Relaxed structures from a DFT study of P substituting for Si at the (113) twin boundary in C54 TiSi2

They can include metastable forms and reference structures, such as a clean host or a free molecule. Learned potentials proposed many of the starting structures, and made any amorphous part.

A periodic cell (PSi95Ti48), relaxed in r2SCAN with the first 20 atoms held:
144
Lattice="9.5151 0 0 3.6002 7.5218 0 0 0 28.5201" pbc="T T T"
Si 4.846 6.03 0.62
Si 9.604 6.03 0.62
Si 2.332 2.714 0.798
Si 7.089 2.714 0.798
Si 7.17 7.119 0.988
Si 11.927 7.119 0.988
Ti 4.736 3.611 1.325
Ti 9.494 3.611 1.325
Ti 1.089 0.76 1.959
Ti 5.847 0.76 1.959
Si 5.851 3.106 26.731
Si 10.609 3.106 26.731
Si 4.641 5.986 26.879
Si 9.398 5.986 26.879
Ti 3.598 1.864 27.319
Ti 8.355 1.864 27.319
Si 1.187 0.91 28.019
Si 5.945 0.91 28.019
Ti 2.397 4.916 28.019
Ti 7.155 4.916 28.019
Si 2.346 4.867 2.132
Si 7.103 4.866 2.133
Si 3.522 1.892 2.762
Si 8.28 1.892 2.761
Si 4.79 5.921 3.014
Si 9.546 5.922 3.014
Si 5.926 3.07 3.51
Si 10.684 3.07 3.508
Ti 7.135 7.049 3.669
Ti 11.893 7.05 3.668
Ti 3.528 4.158 4.305
Ti 8.286 4.158 4.304
Si 1.121 0.716 4.494
Si 5.878 0.715 4.495
Si 5.924 5.314 5.126
Si 10.681 5.317 5.125
Si 3.569 1.808 5.269
Si 8.324 1.809 5.267
Si 3.592 6.423 5.84
Si 8.35 6.423 5.842
Ti 10.686 2.95 6.045
Ti 5.929 2.947 6.051
Ti 2.343 0.047 6.629
Ti 7.1 0.05 6.631
Si 3.531 4.109 6.848
Si 8.286 4.109 6.849
Si 4.698 1.195 7.424
Si 9.456 1.196 7.414
Si 5.974 5.207 7.621
Si 10.728 5.211 7.617
Si 2.393 2.308 8.167
Si 7.15 2.309 8.18
Ti 3.568 6.365 8.383
Ti 8.321 6.364 8.386
Ti 4.746 3.449 8.997
Ti 9.507 3.448 8.992
Si 5.918 7.518 9.172
Si 10.67 7.52 9.177
Si 2.345 4.616 9.794
Si 7.103 4.61 9.806
Si 4.776 1.081 9.941
Si 9.522 1.083 9.928
Si 4.795 5.711 10.515
Si 9.55 5.711 10.508
Ti 2.351 2.271 10.694
Ti 7.108 2.259 10.721
Ti 7.152 6.813 11.315
Ti 11.899 6.812 11.313
Si 4.723 3.455 11.574
Si 9.499 3.451 11.57
Si 1.195 0.456 12.024
Si 5.945 0.46 12.109
Si 2.472 4.401 12.451
Si 7.248 4.406 12.472
Si 3.672 1.522 12.619
Si 8.486 1.514 12.623
Ti 9.497 5.644 13.04
Ti 4.722 5.678 13.059
Ti 10.725 2.541 13.778
Ti 5.939 2.603 13.761
Si 7.175 6.602 13.754
Si 11.841 6.613 13.759
Si 3.603 1.503 14.882
Si 8.21 1.486 14.879
Si 6.013 4.818 15.046
Si 10.766 4.814 15.034
Si 5.935 0.353 15.22
P 1.187 0.524 15.424
Ti 3.612 3.913 15.605
Ti 8.379 3.905 15.579
Ti 7.229 6.782 16.217
Ti 12.105 6.774 16.214
Si 6.015 2.652 16.397
Si 10.785 2.695 16.424
Si 9.587 5.624 17.018
Si 4.854 5.58 17.079
Si 3.581 1.616 17.292
Si 8.309 1.612 17.282
Si 2.446 4.476 17.795
Si 7.191 4.457 17.769
Ti 1.225 0.477 17.937
Ti 5.983 0.465 17.928
Ti 4.837 3.365 18.581
Ti 9.588 3.363 18.576
Si 7.238 6.808 18.761
Si 11.996 6.814 18.757
Si 2.438 2.208 19.402
Si 7.194 2.203 19.398
Si 9.548 5.716 19.532
Si 4.787 5.708 19.562
Si 4.771 1.093 20.11
Si 9.521 1.1 20.117
Ti 2.425 4.574 20.323
Ti 7.186 4.571 20.316
Ti 6.016 7.472 20.902
Ti 10.771 7.471 20.899
Si 4.826 3.408 21.122
Si 9.582 3.411 21.119
Si 3.652 6.325 21.698
Si 8.416 6.323 21.69
Si 2.382 2.307 21.894
Si 7.137 2.307 21.891
Si 5.962 5.21 22.444
Si 10.716 5.21 22.446
Ti 4.787 1.152 22.655
Ti 9.544 1.154 22.657
Ti 3.603 4.07 23.263
Ti 8.36 4.069 23.261
Si 6.034 7.517 23.445
Si 10.792 7.518 23.445
Si 6.002 2.903 24.071
Si 10.761 2.905 24.071
Si 3.576 6.435 24.211
Si 8.333 6.436 24.207
Si 3.555 1.8 24.783
Si 8.311 1.799 24.783
Ti 6.002 5.252 24.978
Ti 10.76 5.252 24.979
Ti 1.202 0.699 25.587
Ti 5.96 0.698 25.587
Si 3.616 4.06 25.831
Si 8.374 4.06 25.831
Si 7.155 7.057 26.374
Si 11.913 7.057 26.375

A periodic cell (PSi95Ti48), relaxed in r2SCAN with the first 20 atoms held:
144
Lattice="9.5151 0 0 3.6002 7.5218 0 0 0 28.5201" pbc="T T T"
Si 4.846 6.03 0.62
Si 9.604 6.03 0.62
Si 2.332 2.714 0.798
Si 7.089 2.714 0.798
Si 7.17 7.119 0.988
Si 11.927 7.119 0.988
Ti 4.736 3.611 1.325
Ti 9.494 3.611 1.325
Ti 1.089 0.76 1.959
Ti 5.847 0.76 1.959
Si 5.851 3.106 26.731
Si 10.609 3.106 26.731
Si 4.641 5.986 26.879
Si 9.398 5.986 26.879
Ti 3.598 1.864 27.319
Ti 8.355 1.864 27.319
Si 1.187 0.91 28.019
Si 5.945 0.91 28.019
Ti 2.397 4.916 28.019
Ti 7.155 4.916 28.019
Si 2.349 4.865 2.135
Si 7.107 4.866 2.135
Si 3.524 1.891 2.764
Si 8.282 1.891 2.763
Si 4.797 5.92 3.016
Si 9.554 5.92 3.016
Si 5.931 3.069 3.51
Si 10.688 3.068 3.511
Ti 7.144 7.047 3.672
Ti 11.902 7.047 3.673
Ti 3.535 4.156 4.308
Ti 8.293 4.156 4.308
Si 1.132 0.712 4.498
Si 5.889 0.713 4.497
Si 5.933 5.313 5.129
Si 10.69 5.312 5.13
Si 3.581 1.805 5.271
Si 8.339 1.805 5.272
Si 3.604 6.42 5.847
Si 8.362 6.421 5.845
Ti 5.943 2.945 6.052
Ti 10.702 2.945 6.054
Ti 2.357 0.045 6.636
Ti 7.114 0.045 6.635
Si 3.547 4.105 6.854
Si 8.303 4.106 6.854
Si 4.712 1.192 7.426
Si 9.47 1.191 7.427
Si 5.99 5.205 7.625
Si 10.75 5.206 7.625
Si 2.413 2.303 8.182
Si 7.169 2.304 8.178
Ti 3.588 6.359 8.395
Ti 8.343 6.36 8.391
Ti 4.768 3.443 9.004
Ti 9.528 3.441 8.998
Si 5.936 7.515 9.184
Si 10.697 7.516 9.18
Si 2.37 4.608 9.808
Si 7.123 4.606 9.803
Si 4.802 1.071 9.943
Si 9.558 1.073 9.945
Si 4.821 5.705 10.524
Si 9.577 5.707 10.511
Ti 2.374 2.26 10.719
Ti 7.132 2.259 10.713
Ti 7.172 6.797 11.321
Ti 11.926 6.812 11.329
Si 4.74 3.438 11.579
Si 9.521 3.446 11.565
Si 1.221 0.452 12.114
Si 5.984 0.454 12.111
Si 2.523 4.407 12.477
Si 7.294 4.364 12.47
Si 3.743 1.455 12.598
Si 8.491 1.517 12.617
Ti 9.555 5.641 13.041
Ti 4.785 5.65 13.068
Si 7.228 6.465 13.741
Ti 5.938 2.592 13.777
Ti 10.742 2.592 13.772
Si 11.958 6.604 13.767
P 3.541 1.57 14.8
Si 8.279 1.501 14.877
Si 5.994 4.792 15.096
Si 10.783 4.808 15.061
Si 1.157 0.406 15.258
Si 5.978 0.393 15.262
Ti 3.605 3.873 15.592
Ti 8.365 3.932 15.56
Ti 7.232 6.821 16.177
Ti 11.998 6.777 16.223
Si 6.043 2.654 16.413
Si 10.728 2.669 16.41
Si 4.799 5.642 17.025
Si 9.565 5.645 17.012
Si 3.525 1.628 17.272
Si 8.308 1.611 17.276
Si 2.402 4.469 17.769
Si 7.177 4.469 17.759
Ti 1.205 0.483 17.926
Ti 5.949 0.486 17.925
Ti 4.81 3.374 18.558
Ti 9.565 3.376 18.57
Si 7.215 6.814 18.735
Si 11.97 6.817 18.756
Si 2.412 2.217 19.39
Si 7.17 2.216 19.389
Si 4.765 5.72 19.53
Si 9.523 5.728 19.525
Si 4.742 1.104 20.1
Si 9.504 1.108 20.104
Ti 2.405 4.582 20.311
Ti 7.162 4.583 20.301
Ti 5.993 7.477 20.887
Ti 10.75 7.479 20.892
Si 4.806 3.416 21.106
Si 9.563 3.42 21.112
Si 3.638 6.33 21.686
Si 8.397 6.328 21.683
Si 2.362 2.314 21.884
Si 7.12 2.317 21.882
Si 5.945 5.214 22.434
Si 10.701 5.217 22.439
Ti 4.771 1.16 22.647
Ti 9.529 1.161 22.648
Ti 3.589 4.073 23.255
Ti 8.347 4.074 23.258
Si 2.422 0 23.436
Si 7.179 0.002 23.438
Si 5.991 2.906 24.065
Si 10.749 2.906 24.067
Si 3.565 6.441 24.202
Si 8.322 6.442 24.201
Si 3.545 1.801 24.78
Si 8.302 1.803 24.78
Ti 5.995 5.255 24.971
Ti 10.752 5.255 24.973
Ti 1.195 0.7 25.584
Ti 5.952 0.7 25.584
Si 3.612 4.062 25.827
Si 8.369 4.062 25.828
Si 7.152 7.057 26.371
Si 11.909 7.058 26.371

A periodic cell (PSi95Ti48), relaxed in r2SCAN with the first 20 atoms held:
144
Lattice="9.5151 0 0 3.6002 7.5218 0 0 0 28.5201" pbc="T T T"
Si 4.846 6.03 0.62
Si 9.604 6.03 0.62
Si 2.332 2.714 0.798
Si 7.089 2.714 0.798
Si 7.17 7.119 0.988
Si 11.927 7.119 0.988
Ti 4.736 3.611 1.325
Ti 9.494 3.611 1.325
Ti 1.089 0.76 1.959
Ti 5.847 0.76 1.959
Si 5.851 3.106 26.731
Si 10.609 3.106 26.731
Si 4.641 5.986 26.879
Si 9.398 5.986 26.879
Ti 3.598 1.864 27.319
Ti 8.355 1.864 27.319
Si 1.187 0.91 28.019
Si 5.945 0.91 28.019
Ti 2.397 4.916 28.019
Ti 7.155 4.916 28.019
Si 2.344 4.866 2.132
Si 7.1 4.866 2.133
Si 3.52 1.895 2.764
Si 8.277 1.894 2.762
Si 4.785 5.922 3.015
Si 9.542 5.923 3.014
Si 5.923 3.069 3.514
Si 10.683 3.07 3.508
Ti 7.132 7.051 3.669
Ti 11.89 7.053 3.665
Ti 3.523 4.158 4.304
Ti 8.282 4.159 4.304
Si 1.114 0.716 4.495
Si 5.877 0.714 4.497
Si 5.918 5.312 5.122
Si 10.675 5.32 5.122
Si 3.566 1.809 5.274
Si 8.321 1.806 5.269
Si 3.581 6.426 5.836
Si 8.343 6.426 5.843
Ti 10.678 2.954 6.047
Ti 5.925 2.945 6.061
Ti 2.331 0.05 6.635
Ti 7.091 0.056 6.644
Si 3.524 4.112 6.845
Si 8.264 4.111 6.842
Si 4.687 1.199 7.438
Si 9.45 1.202 7.42
Si 5.957 5.209 7.611
Si 10.727 5.218 7.608
Si 2.392 2.312 8.168
Si 7.145 2.299 8.218
Ti 3.556 6.376 8.378
Ti 8.314 6.363 8.387
Ti 9.501 3.448 8.948
Ti 4.738 3.451 8.994
Si 2.304 0.004 9.171
Si 10.681 7.506 9.207
Si 2.34 4.635 9.785
Si 7.105 4.568 9.768
Si 4.809 1.087 9.957
Si 9.444 1.101 9.96
Si 4.774 5.697 10.486
Si 9.537 5.711 10.511
Ti 2.376 2.281 10.697
Ti 7.138 2.238 10.818
Ti 7.165 6.828 11.292
Si 9.649 3.405 11.418
Ti 11.891 6.825 11.354
Si 4.646 3.459 11.567
Si 1.252 0.433 11.886
Si 6 0.407 12.255
Si 6.97 4.535 12.28
Si 2.381 4.501 12.392
Si 3.719 1.499 12.605
Ti 9.4 5.505 13.012
Ti 4.646 5.682 13.045
Si 8.318 2.823 13.207
Si 7.1 6.67 13.725
P 9.429 0.297 13.8
Ti 1.273 2.603 13.778
Ti 5.838 2.697 13.756
Si 3.615 1.495 14.88
Si 9.569 7.217 14.949
Si 6.012 4.877 15.043
Si 10.873 4.895 14.956
Si 7.543 1.407 15.177
Si 1.407 0.527 15.507
Ti 8.411 3.828 15.601
Ti 3.644 3.888 15.658
Ti 12.097 6.749 16.178
Ti 7.288 6.758 16.206
Si 5.954 2.764 16.426
Si 10.765 2.756 16.413
Si 4.862 5.629 17.047
Si 9.636 5.57 17.025
Si 3.588 1.594 17.282
Si 8.454 1.568 17.312
Si 7.212 4.448 17.772
Si 2.455 4.471 17.802
Ti 6.011 0.449 17.867
Ti 1.241 0.463 17.99
Ti 4.833 3.365 18.582
Ti 9.598 3.368 18.595
Si 7.256 6.798 18.76
Si 11.998 6.802 18.756
Si 2.455 2.21 19.403
Si 7.202 2.196 19.361
Si 9.552 5.726 19.53
Si 4.806 5.708 19.556
Si 4.796 1.083 20.085
Si 9.523 1.099 20.129
Ti 2.438 4.575 20.327
Ti 7.201 4.565 20.31
Ti 6.03 7.473 20.9
Ti 10.784 7.471 20.897
Si 4.841 3.401 21.12
Si 9.599 3.409 21.131
Si 3.666 6.324 21.7
Si 8.428 6.319 21.693
Si 2.389 2.306 21.894
Si 7.144 2.31 21.88
Si 5.971 5.21 22.44
Si 10.726 5.213 22.449
Ti 4.794 1.152 22.647
Ti 9.55 1.155 22.661
Ti 3.613 4.068 23.261
Ti 8.368 4.069 23.264
Si 7.197 -0.001 23.444
Si 6.042 7.515 23.443
Si 6.013 2.9 24.067
Si 10.769 2.905 24.074
Si 3.581 6.435 24.21
Si 8.338 6.436 24.208
Si 3.563 1.799 24.78
Si 8.316 1.802 24.784
Ti 6.006 5.251 24.977
Ti 10.763 5.253 24.98
Ti 1.207 0.698 25.586
Ti 5.965 0.698 25.587
Si 3.619 4.059 25.83
Si 8.376 4.06 25.831
Si 7.158 7.058 26.374
Si 11.915 7.058 26.375

A slab (PSi95Ti48), relaxed in r2SCAN with the first 20 atoms held:
144
Lattice="9.5151 0 0 3.6002 7.5218 0 0 0 40.75" pbc="T T F"
Si 5.832 3.123 18.405
Si 10.589 3.123 18.405
Si 4.633 6.003 18.535
Si 9.391 6.003 18.535
Ti 3.577 1.875 18.972
Ti 8.335 1.875 18.972
Si 1.158 0.936 19.682
Si 5.915 0.936 19.682
Ti 2.395 4.929 19.682
Ti 7.152 4.929 19.682
Si 4.847 6.037 20.796
Si 9.605 6.037 20.796
Si 2.337 2.722 20.983
Si 7.095 2.722 20.983
Si 7.171 7.128 21.169
Si 11.928 7.128 21.169
Ti 4.743 3.61 21.492
Ti 9.501 3.61 21.492
Ti 1.103 0.764 22.145
Ti 5.861 0.764 22.145
Si 3.625 1.439 6.501
Si 8.382 1.439 6.501
Si 5.989 4.776 6.723
Si 10.747 4.776 6.724
Si 1.21 0.37 7.071
Si 5.967 0.37 7.071
Ti 3.629 3.854 7.304
Ti 8.386 3.854 7.304
Si 5.997 2.654 7.945
Si 10.755 2.653 7.944
Ti 7.219 6.766 7.854
Ti 11.977 6.767 7.854
Si 4.801 5.713 8.593
Si 9.558 5.713 8.593
Si 3.585 1.59 8.893
Si 8.342 1.59 8.894
Si 2.407 4.488 9.411
Si 7.165 4.488 9.411
Ti 1.215 0.488 9.662
Ti 5.972 0.488 9.662
Ti 4.814 3.354 10.214
Ti 9.572 3.354 10.214
Si 7.218 6.822 10.404
Si 11.976 6.822 10.404
Si 2.44 2.231 11.027
Si 7.197 2.231 11.027
Si 4.762 5.724 11.157
Si 9.52 5.724 11.157
Si 4.738 1.113 11.78
Si 9.496 1.113 11.78
Ti 2.408 4.584 11.96
Ti 7.166 4.584 11.96
Ti 5.99 7.488 12.543
Ti 10.747 7.488 12.543
Si 4.804 3.429 12.766
Si 9.562 3.429 12.766
Si 3.642 6.335 13.338
Si 8.4 6.335 13.338
Si 2.362 2.325 13.534
Si 7.12 2.325 13.534
Si 5.947 5.224 14.091
Si 10.705 5.224 14.09
Ti 4.768 1.17 14.316
Ti 9.526 1.17 14.316
Ti 3.589 4.082 14.92
Ti 8.347 4.082 14.92
Si 2.419 0.014 15.095
Si 7.176 0.014 15.095
Si 5.99 2.918 15.717
Si 10.748 2.918 15.717
Si 3.56 6.451 15.858
Si 8.317 6.451 15.858
Si 3.536 1.816 16.439
Si 8.293 1.816 16.439
Ti 5.987 5.265 16.628
Ti 10.745 5.265 16.627
Ti 1.188 0.714 17.243
Ti 5.946 0.714 17.244
Si 3.605 4.074 17.487
Si 8.362 4.074 17.487
Si 7.144 7.067 18.029
Si 11.901 7.067 18.029
Si 2.36 4.873 22.314
Si 7.117 4.873 22.314
Si 3.531 1.902 22.946
Si 8.289 1.903 22.947
Si 4.798 5.928 23.192
Si 9.554 5.929 23.191
Si 5.939 3.076 23.69
Si 10.697 3.075 23.689
Ti 11.908 7.059 23.849
Ti 7.15 7.058 23.85
Ti 3.539 4.166 24.487
Ti 8.296 4.167 24.487
Si 1.137 0.721 24.681
Si 5.895 0.721 24.682
Si 5.936 5.32 25.294
Si 10.696 5.319 25.288
Si 3.592 1.813 25.456
Si 8.35 1.813 25.456
Si 3.603 6.433 26.025
Si 8.361 6.433 26.025
Ti 5.948 2.954 26.24
Ti 10.705 2.953 26.238
Ti 2.356 0.062 26.826
Ti 7.113 0.065 26.828
Si 3.541 4.112 27.024
Si 8.296 4.112 27.024
Si 4.712 1.211 27.62
Si 9.468 1.212 27.623
Si 5.961 5.229 27.771
Si 10.706 5.232 27.756
Si 2.412 2.3 28.384
Si 7.168 2.305 28.391
Ti 3.59 6.381 28.565
Ti 8.348 6.381 28.566
Ti 4.76 3.466 29.163
Ti 9.521 3.462 29.158
Si 5.954 7.5 29.389
Si 10.713 7.501 29.395
Si 2.328 4.6 29.837
Si 7.104 4.604 29.877
Si 4.803 1.079 30.14
Si 9.562 1.077 30.151
Si 4.772 5.74 30.717
Si 9.522 5.741 30.72
Ti 2.432 2.233 30.959
Ti 7.199 2.237 30.964
Ti 7.096 6.901 31.608
Ti 11.853 6.901 31.621
Si 4.858 3.421 31.706
Si 9.6 3.443 31.696
Si 2.628 4.433 32.167
Si 7.318 4.454 32.244
Si 1.046 0.5 32.343
Si 5.787 0.502 32.328
Ti 4.695 5.639 33.236
Ti 9.482 5.666 33.239
Si 3.888 1.86 33.257
Si 8.668 1.89 33.271
Ti 1.497 2.804 33.691
Ti 6.248 2.762 33.709
P 11.778 5.446 34.107
Si 7.036 5.527 34.236

A slab (PSi95Ti48), relaxed in r2SCAN with the first 20 atoms held:
144
Lattice="9.5151 0 0 3.6002 7.5218 0 0 0 40.75" pbc="T T F"
Si 5.832 3.123 18.405
Si 10.589 3.123 18.405
Si 4.633 6.003 18.535
Si 9.391 6.003 18.535
Ti 3.577 1.875 18.972
Ti 8.335 1.875 18.972
Si 1.158 0.936 19.682
Si 5.915 0.936 19.682
Ti 2.395 4.929 19.682
Ti 7.152 4.929 19.682
Si 4.847 6.037 20.796
Si 9.605 6.037 20.796
Si 2.337 2.722 20.983
Si 7.095 2.722 20.983
Si 7.171 7.128 21.169
Si 11.928 7.128 21.169
Ti 4.743 3.61 21.492
Ti 9.501 3.61 21.492
Ti 1.103 0.764 22.145
Ti 5.861 0.764 22.145
Si 8.173 1.459 6.51
Si 3.352 1.49 6.551
P 10.712 4.835 6.659
Si 5.997 4.766 6.753
Si 5.875 0.381 7.037
Si 1.078 0.412 7.079
Ti 3.555 3.903 7.32
Ti 8.428 3.871 7.279
Ti 11.943 6.744 7.845
Ti 7.215 6.778 7.848
Si 5.974 2.649 7.93
Si 10.757 2.737 7.955
Si 4.778 5.726 8.587
Si 9.58 5.681 8.579
Si 3.599 1.58 8.926
Si 8.353 1.583 8.898
Si 7.153 4.474 9.383
Si 2.411 4.464 9.479
Ti 5.971 0.473 9.643
Ti 1.21 0.48 9.67
Ti 4.82 3.358 10.209
Ti 9.564 3.36 10.209
Si 7.223 6.808 10.393
Si 11.98 6.815 10.41
Si 2.43 2.236 11.023
Si 7.189 2.222 11.02
Si 4.768 5.725 11.157
Si 9.518 5.718 11.172
Si 4.741 1.104 11.77
Si 9.494 1.112 11.781
Ti 2.416 4.583 11.989
Ti 7.163 4.578 11.95
Ti 5.993 7.486 12.538
Ti 10.747 7.484 12.546
Si 4.807 3.422 12.763
Si 9.565 3.428 12.769
Si 3.648 6.341 13.34
Si 8.398 6.33 13.335
Si 2.36 2.322 13.537
Si 7.121 2.323 13.531
Si 5.95 5.218 14.087
Si 10.699 5.224 14.099
Ti 4.767 1.168 14.309
Ti 9.524 1.173 14.316
Ti 3.588 4.082 14.916
Ti 8.346 4.08 14.922
Si 2.417 0.013 15.092
Si 7.175 0.014 15.097
Si 5.989 2.915 15.716
Si 10.748 2.918 15.72
Si 8.318 6.45 15.859
Si 3.558 6.451 15.858
Si 3.536 1.814 16.438
Si 8.293 1.816 16.44
Ti 5.987 5.264 16.626
Ti 10.745 5.265 16.631
Ti 1.189 0.713 17.243
Ti 5.946 0.714 17.244
Si 3.606 4.073 17.486
Si 8.362 4.074 17.488
Si 7.144 7.066 18.027
Si 11.901 7.067 18.03
Si 2.359 4.873 22.313
Si 7.117 4.873 22.313
Si 3.53 1.902 22.947
Si 8.288 1.903 22.947
Si 4.797 5.929 23.193
Si 9.555 5.929 23.192
Si 5.938 3.076 23.69
Si 10.695 3.077 23.69
Ti 7.149 7.059 23.85
Ti 11.907 7.059 23.85
Ti 3.537 4.167 24.487
Ti 8.294 4.167 24.487
Si 1.135 0.722 24.681
Si 5.892 0.722 24.681
Si 5.936 5.322 25.294
Si 10.693 5.321 25.294
Si 3.59 1.814 25.456
Si 8.347 1.814 25.456
Si 3.602 6.434 26.025
Si 8.36 6.434 26.025
Ti 5.945 2.955 26.238
Ti 10.702 2.955 26.239
Ti 2.353 0.064 26.827
Ti 7.111 0.064 26.827
Si 3.537 4.113 27.023
Si 8.295 4.113 27.023
Si 4.709 1.211 27.62
Si 9.466 1.211 27.62
Si 5.956 5.232 27.771
Si 10.714 5.232 27.771
Si 2.409 2.306 28.387
Si 7.166 2.306 28.387
Ti 3.584 6.38 28.567
Ti 8.341 6.38 28.567
Ti 4.761 3.462 29.155
Ti 9.518 3.462 29.155
Si 5.946 7.505 29.391
Si 10.704 7.505 29.391
Si 2.343 4.603 29.873
Si 7.101 4.603 29.873
Si 4.792 1.081 30.144
Si 9.55 1.081 30.144
Si 4.756 5.742 30.722
Si 9.514 5.742 30.722
Ti 2.425 2.243 30.959
Ti 7.182 2.243 30.959
Ti 7.084 6.908 31.613
Ti 11.841 6.908 31.614
Si 4.835 3.434 31.695
Si 9.592 3.434 31.695
Si 2.54 4.46 32.239
Si 7.297 4.46 32.239
Si 1.028 0.502 32.33
Si 5.785 0.502 32.33
Si 3.874 1.882 33.248
Si 8.631 1.882 33.248
Ti 4.718 5.644 33.245
Ti 9.476 5.644 33.244
Ti 1.47 2.779 33.713
Ti 6.227 2.779 33.713
Si 7.047 5.504 34.253
Si 11.804 5.504 34.253

A slab (PSi95Ti48), relaxed in r2SCAN with the first 20 atoms held:
144
Lattice="9.5151 0 0 3.6002 7.5218 0 0 0 40.75" pbc="T T F"
Si 5.832 3.123 18.405
Si 10.589 3.123 18.405
Si 4.633 6.003 18.535
Si 9.391 6.003 18.535
Ti 3.577 1.875 18.972
Ti 8.335 1.875 18.972
Si 1.158 0.936 19.682
Si 5.915 0.936 19.682
Ti 2.395 4.929 19.682
Ti 7.152 4.929 19.682
Si 4.847 6.037 20.796
Si 9.605 6.037 20.796
Si 2.337 2.722 20.983
Si 7.095 2.722 20.983
Si 7.171 7.128 21.169
Si 11.928 7.128 21.169
Ti 4.743 3.61 21.492
Ti 9.501 3.61 21.492
Ti 1.103 0.764 22.145
Ti 5.861 0.764 22.145
Si 3.619 1.437 6.5
Si 8.377 1.437 6.501
Si 5.986 4.774 6.722
Si 10.744 4.774 6.724
Si 1.206 0.368 7.07
Si 5.964 0.368 7.071
Ti 3.626 3.852 7.303
Ti 8.383 3.852 7.303
Si 5.994 2.652 7.944
Si 10.752 2.651 7.944
Ti 7.216 6.764 7.853
Ti 11.973 6.765 7.853
Si 4.798 5.711 8.592
Si 9.555 5.711 8.593
Si 3.582 1.588 8.893
Si 8.34 1.589 8.893
Si 2.404 4.487 9.41
Si 7.162 4.486 9.41
Ti 1.212 0.486 9.661
Ti 5.969 0.486 9.661
Ti 4.811 3.352 10.214
Ti 9.569 3.352 10.214
Si 7.216 6.82 10.403
Si 11.973 6.82 10.403
Si 2.437 2.229 11.026
Si 7.195 2.229 11.026
Si 4.76 5.723 11.156
Si 9.518 5.723 11.156
Si 4.736 1.111 11.779
Si 9.493 1.111 11.779
Ti 2.406 4.582 11.959
Ti 7.164 4.582 11.959
Ti 5.987 7.486 12.543
Ti 10.745 7.486 12.543
Si 4.802 3.428 12.766
Si 9.56 3.428 12.765
Si 3.64 6.334 13.337
Si 8.398 6.334 13.337
Si 2.361 2.324 13.533
Si 7.118 2.324 13.533
Si 5.945 5.223 14.09
Si 10.703 5.223 14.09
Ti 4.767 1.169 14.316
Ti 9.525 1.169 14.316
Ti 3.588 4.081 14.92
Ti 8.345 4.081 14.92
Si 2.417 0.014 15.095
Si 7.175 0.014 15.095
Si 5.989 2.917 15.717
Si 10.746 2.917 15.717
Si 3.559 6.45 15.858
Si 8.316 6.45 15.858
Si 3.534 1.815 16.439
Si 8.292 1.816 16.439
Ti 5.987 5.264 16.627
Ti 10.744 5.264 16.627
Ti 1.187 0.714 17.243
Ti 5.945 0.714 17.243
Si 3.604 4.074 17.487
Si 8.362 4.074 17.487
Si 7.143 7.067 18.029
Si 11.901 7.067 18.028
Si 2.36 4.873 22.313
Si 7.117 4.873 22.313
Si 3.53 1.902 22.946
Si 8.288 1.903 22.946
Si 4.798 5.928 23.193
Si 9.554 5.929 23.192
Si 5.938 3.077 23.691
Si 10.696 3.075 23.69
Ti 11.907 7.059 23.849
Ti 7.149 7.059 23.85
Ti 3.537 4.166 24.488
Ti 8.294 4.168 24.487
Si 1.135 0.722 24.683
Si 5.892 0.722 24.681
Si 5.935 5.322 25.298
Si 10.694 5.321 25.29
Si 3.587 1.812 25.455
Si 8.345 1.816 25.453
Si 3.602 6.433 26.022
Si 8.36 6.433 26.025
Ti 5.944 2.954 26.241
Ti 10.702 2.955 26.239
Ti 2.352 0.063 26.832
Ti 7.111 0.066 26.824
Si 3.542 4.112 27.025
Si 8.291 4.114 27.022
Si 4.706 1.208 27.617
Si 9.462 1.214 27.614
Si 5.961 5.231 27.78
Si 10.711 5.235 27.761
Si 2.409 2.306 28.389
Si 7.167 2.306 28.394
Ti 3.587 6.386 28.561
Ti 8.343 6.373 28.568
Ti 9.518 3.467 29.147
Ti 4.76 3.462 29.165
Si 5.953 7.502 29.404
Si 10.699 7.502 29.386
Si 2.337 4.608 29.851
Si 7.101 4.594 29.891
Si 4.809 1.059 30.12
Si 9.547 1.089 30.129
Si 9.52 5.724 30.726
Si 4.764 5.755 30.714
Ti 2.432 2.243 30.962
Ti 7.168 2.238 30.979
Ti 11.861 6.902 31.583
Si 4.789 3.438 31.705
Si 9.603 3.424 31.683
Ti 7.089 6.947 31.66
Si 2.524 4.498 32.212
Si 5.837 0.44 32.307
Si 0.972 0.507 32.321
Si 7.306 4.451 32.268
P 3.888 1.754 33.12
Ti 4.715 5.65 33.241
Si 8.631 1.983 33.316
Ti 9.488 5.604 33.258
Ti 1.58 2.73 33.656
Ti 6.139 2.759 33.682
Si 7.037 5.504 34.27
Si 11.82 5.461 34.27
